Relaxed surfaces of HgBaSr (I4mm)

Miller indices refer to the conventional cell with roughly a = 4.1 Å, c = 14.9 Å. A slab's termination, or an adsorbate's site, needn't be the most stable one. Unless it was free, the lattice is the bulk crystal's, which may come from another functional.

A (100) slab with Ba2Sr4 beyond the crystal's formula (Ba7Hg5Sr9), relaxed in r2SCAN:
21
Lattice="4.1148 0 0 0 14.8966 0 0 0 32.2593" pbc="T T F"
Sr 1.866 8.02 8.912
Ba 1.885 12.762 9.934
Sr 1.868 1.982 10.033
Hg 3.929 0.05 11.788
Ba 3.922 5.511 12.035
Sr 3.928 9.49 12.23
Sr 1.866 1.925 14.008
Hg 1.864 7.523 14.054
Ba 1.866 13.019 14.056
Hg 3.92 0.243 16.129
Ba 3.918 5.471 16.13
Sr 3.917 9.344 16.131
Sr 1.86 1.925 18.249
Hg 1.856 7.522 18.207
Ba 1.857 13.019 18.201
Sr 3.912 9.489 20.032
Ba 3.91 5.511 20.225
Hg 3.91 0.049 20.47
Sr 1.845 1.982 22.224
Ba 1.86 12.762 22.324
Sr 1.848 8.018 23.348

A (100) slab with Sr2 beyond the crystal's formula (Ba6Hg6Sr8), relaxed in r2SCAN:
20
Lattice="4.1148 0 0 0 14.8966 0 0 0 30.2019" pbc="T T F"
Sr 0 8.697 8.182
Ba 2.057 12.613 9.889
Sr 2.057 1.798 9.957
Hg 2.057 7.725 10.395
Hg 0 14.802 11.727
Ba 0 5.469 11.965
Sr 0 9.428 12.283
Sr 2.057 1.832 13.889
Ba 2.057 12.932 14.025
Hg 2.057 7.52 14.155
Hg 0 0.072 16.046
Ba 0 5.484 16.177
Sr 0 9.28 16.313
Sr 2.057 1.98 17.919
Ba 2.057 12.917 18.237
Hg 2.057 7.354 18.475
Hg 0 0.277 19.807
Sr 0 9.247 20.245
Ba 0 5.164 20.313
Sr 2.057 1.249 22.02

A (100) slab with Ba2 beyond the crystal's formula (Ba8Hg6Sr6), relaxed in r2SCAN:
20
Lattice="4.1148 0 0 0 14.8966 0 0 0 30.2019" pbc="T T F"
Ba 0 6.058 8.054
Sr 2.057 1.948 9.937
Ba 2.057 12.703 9.89
Hg 2.057 7.227 10.369
Hg 0 14.86 11.677
Sr 0 9.176 12.076
Ba 0 5.225 12.224
Ba 2.057 12.739 13.906
Sr 2.057 1.634 13.978
Hg 2.057 7.383 14.155
Hg 0 14.832 16.047
Sr 0 9.083 16.224
Ba 0 5.291 16.296
Ba 2.057 12.674 17.978
Sr 2.057 1.728 18.126
Hg 2.057 7.412 18.525
Hg 0 14.676 19.833
Ba 0 5.255 20.312
Sr 0 9.396 20.264
Ba 2.057 13.506 22.148

A (100) slab with Ba6Sr4 beyond the crystal's formula (Ba14Hg8Sr12), relaxed in r2SCAN:
34
Lattice="8.2297 0 0 0 14.8966 0 0 0 30.2019" pbc="T T F"
Ba 8.193 6.467 8.85
Ba 6.192 12.764 9.9
Sr 2.013 1.88 10.1
Sr 6.214 1.904 10.099
Ba 2.036 12.716 10.068
Ba 4.11 5.318 11.84
Hg 4.121 14.84 11.812
Hg 8.221 14.815 11.854
Sr 4.124 9.229 11.983
Sr 8.229 9.177 12.164
Ba 8.22 5.046 12.521
Hg 2.141 7.358 13.942
Ba 6.16 12.719 13.867
Hg 6.088 7.369 13.953
Sr 2.077 1.642 14.1
Sr 6.154 1.602 14.082
Ba 2.056 12.712 14.136
Ba 4.116 5.264 16.066
Sr 0.018 9.05 16.12
Sr 4.095 9.09 16.102
Hg 0.084 14.817 16.248
Ba 0.012 5.271 16.334
Hg 4.031 14.806 16.26
Ba 6.181 12.495 17.681
Sr 6.173 1.729 18.038
Sr 2.048 1.781 18.219
Hg 6.181 7.367 18.348
Hg 2.051 7.391 18.39
Ba 2.062 12.766 18.362
Ba 4.136 5.267 20.134
Sr 4.159 9.329 20.102
Sr 8.188 9.353 20.103
Ba 8.21 5.315 20.302
Ba 6.209 13.916 21.352
